Relaxed surfaces of STe3Ge4 (R3m)

Miller indices refer to the conventional cell with roughly a = 8.2 Å, c = 10.7 Å. A slab's termination, or an adsorbate's site, needn't be the most stable one. Unless it was free, the lattice is the bulk crystal's, which may come from another functional.

A (11-20) slab with O added as an adsorbate (8 Ge, 1 O, 2 S and 6 Te atoms), relaxed in r2SCAN+rVV10 with the first 10 atoms held:
17
Lattice="5.9341 0 0 0.5514 8.567 0 0 0 22.4689" pbc="T T F"
Te 3.175 1.921 5.78
Ge 5.903 1.946 6.229
Ge 2.972 3.763 7.82
Te 6.146 4.185 7.835
Ge 2.618 0.118 7.886
S 0.204 0.31 8.002
Ge 5.918 2.004 9.712
Te 3.123 1.939 9.916
Te 3.399 6.223 10.053
Ge 6.194 6.287 10.257
S 0.467 4.587 11.972
Ge 2.832 4.416 12.163
Ge 3.135 8.049 12.205
Te 6.398 8.457 12.164
Ge 5.66 6.211 13.597
Te 2.999 6.2 14.332
O 0.956 6.108 14.812

A (11-20) slab with O added as an adsorbate (8 Ge, 1 O, 2 S and 6 Te atoms), relaxed in r2SCAN+rVV10 with the first 10 atoms held:
17
Lattice="5.9341 0 0 0.5514 8.567 0 0 0 22.4689" pbc="T T F"
Te 3.175 1.921 5.78
Ge 5.903 1.946 6.229
Ge 2.972 3.763 7.82
Te 6.146 4.185 7.835
Ge 2.618 0.118 7.886
S 0.204 0.31 8.002
Ge 5.918 2.004 9.712
Te 3.123 1.939 9.916
Te 3.399 6.223 10.053
Ge 6.194 6.287 10.257
Ge 3.272 8.32 11.983
Te 5.883 0.005 12.095
S 0.506 4.667 12.065
Ge 2.853 4.724 12.243
O 3.554 3.222 12.407
Ge 6.218 6.351 13.771
Te 3.442 6.376 14.181

A (11-20) slab with O added as an adsorbate (8 Ge, 1 O, 2 S and 6 Te atoms), relaxed in r2SCAN+rVV10 with the first 10 atoms held:
17
Lattice="5.9341 0 0 0.5514 8.567 0 0 0 22.4689" pbc="T T F"
Te 3.175 1.921 5.78
Ge 5.903 1.946 6.229
Ge 2.972 3.763 7.82
Te 6.146 4.185 7.835
Ge 2.618 0.118 7.886
S 0.204 0.31 8.002
Ge 5.918 2.004 9.712
Te 3.123 1.939 9.916
Te 3.399 6.223 10.053
Ge 6.194 6.287 10.257
S 6.024 4.561 11.974
Ge 3.388 8.078 12.132
Te 0.595 8.352 12.178
Ge 3.602 4.513 12.325
O 0.854 5.053 13.314
Te 3.771 6.315 14.33
Ge 0.544 6.625 14.351

A (11-20) slab (8 Ge, 2 S and 6 Te atoms), relaxed in r2SCAN+rVV10 with the first 10 atoms held:
16
Lattice="5.9341 0 0 0.5514 8.567 0 0 0 22.4689" pbc="T T F"
Te 3.175 1.921 5.78
Ge 5.903 1.946 6.229
Ge 2.972 3.763 7.82
Te 6.146 4.185 7.835
Ge 2.618 0.118 7.886
S 0.204 0.31 8.002
Ge 5.918 2.004 9.712
Te 3.123 1.939 9.916
Te 3.399 6.223 10.053
Ge 6.194 6.287 10.257
S 0.467 4.618 11.985
Ge 2.881 4.408 12.102
Ge 3.232 8.082 12.13
Te 6.401 8.48 12.151
Ge 6.171 6.215 13.781
Te 3.418 6.217 14.184
